Relaxed point defects in In2SbP (I-42d)

Each is one defect in a periodic cell, named by the atoms that it adds and removes. Nearby atoms may have rearranged, and its site needn't be the most stable one. Unless it was free, the lattice is the bulk crystal's, which may come from another functional.

Sn in place of one In atom (In23P12Sb12Sn, charge -1), loosely relaxed in r2SCAN+rVV10:
48
Lattice="3.1039 -9.3118 -6.1615 3.1039 9.3118 -6.1615 9.3118 -3.1039 6.1615" pbc="T T T"
Sb 6.136 -3.115 -9.289
Sb 6.027 3.091 -9.285
P 9.297 -0.088 -9.245
In 4.617 -4.92 -7.772
In 7.701 -1.394 -7.725
In 4.583 1.302 -7.687
P 6.249 -6.199 -6.29
Sb 9.359 -3.08 -6.208
P 6.184 -0.023 -6.174
P 6.162 6.22 -6.177
P 12.448 -0.037 -6.127
Sb 3.325 -9.087 -5.884
In 7.61 -4.64 -4.702
In 13.819 -4.561 -4.744
In 7.57 1.547 -4.673
In 4.845 -1.587 -4.642
In 11.075 -1.554 -4.59
In 4.845 4.664 -4.624
Sn 5.597 -6.974 -3.855
Sb 9.318 -6.278 -3.115
P 6.177 -3.159 -3.122
P 12.39 -3.16 -3.099
Sb 3.062 -0.076 -3.097
Sb 9.277 -0.021 -3.085
P 6.221 3.091 -3.136
P 12.353 3.167 -3.065
In 4.518 -4.464 -1.596
In 10.841 -4.508 -1.569
In 7.702 -1.803 -1.561
In 4.647 1.726 -1.646
In 10.842 1.748 -1.561
In 7.768 4.429 -1.587
In 7.799 -8.107 -1.537
In 10.946 -10.765 -1.431
In 1.406 -1.663 -1.415
Sb 6.182 -6.236 -0.107
Sb 12.407 -6.254 -0.029
P 9.286 -3.144 -0.047
Sb 6.194 0.003 -0.034
Sb 12.379 -0.012 0.009
P 9.322 3.117 -0.024
In 10.564 -7.675 1.544
In 7.892 -4.668 1.49
In 4.444 -1.573 1.512
In 10.63 -1.605 1.527
In 7.998 1.535 1.512
Sb 6.221 -3.086 3.08
P 9.26 -0.073 3.055

Sn in place of one In atom (In23P12Sb12Sn, atomic moments summing to 0.5 μB), relaxed in r2SCAN+rVV10:
48
Lattice="3.1039 -9.3118 -6.1615 3.1039 9.3118 -6.1615 9.3118 -3.1039 6.1615" pbc="T T T"
Sb 6.216 -3.086 -9.27
P 9.342 -0.1 -9.195
Sb 6.123 3.136 -9.224
In 4.635 -4.83 -7.757
In 7.76 -1.391 -7.663
In 4.634 1.321 -7.681
P 6.226 -6.15 -6.254
P 6.213 -0.006 -6.162
Sb 3.125 -9.27 -6.141
Sb 9.331 -3.126 -6.131
P 12.424 0 -6.149
Sn 4.939 -7.698 -4.56
In 7.548 -4.663 -4.617
In 13.759 -4.643 -4.63
In 4.86 -1.555 -4.628
In 11.08 -1.543 -4.61
In 7.568 1.552 -4.634
In 4.865 4.652 -4.628
Sb 9.298 -6.228 -3.078
P 6.198 -3.108 -3.09
P 12.41 -3.111 -3.083
Sb 3.098 0 -3.098
Sb 9.306 -0.005 -3.08
P 6.225 3.103 -3.107
Sb 9.328 6.199 -3.065
In 4.653 -4.453 -1.551
In 10.851 -4.451 -1.551
In 4.664 1.767 -1.583
In 10.865 -10.634 -1.542
In 7.759 -7.997 -1.529
In 7.742 -1.759 -1.538
In 1.558 -1.748 -1.529
In 10.86 1.761 -1.548
In 7.755 4.44 -1.54
Sb 6.218 -6.206 -0.015
Sb 12.406 -6.208 -0.006
P 3.104 -3.112 -0.007
P 9.308 -3.1 -0.015
Sb 6.181 0.002 -0.006
Sb 12.406 0.001 0.001
P 9.315 3.103 -0.008
In 10.616 -7.723 1.544
In 7.97 -4.639 1.538
In 4.462 -1.597 1.548
In 10.643 -1.547 1.537
In 7.954 1.559 1.52
P 9.294 -6.177 3.093
P 9.292 0.007 3.058
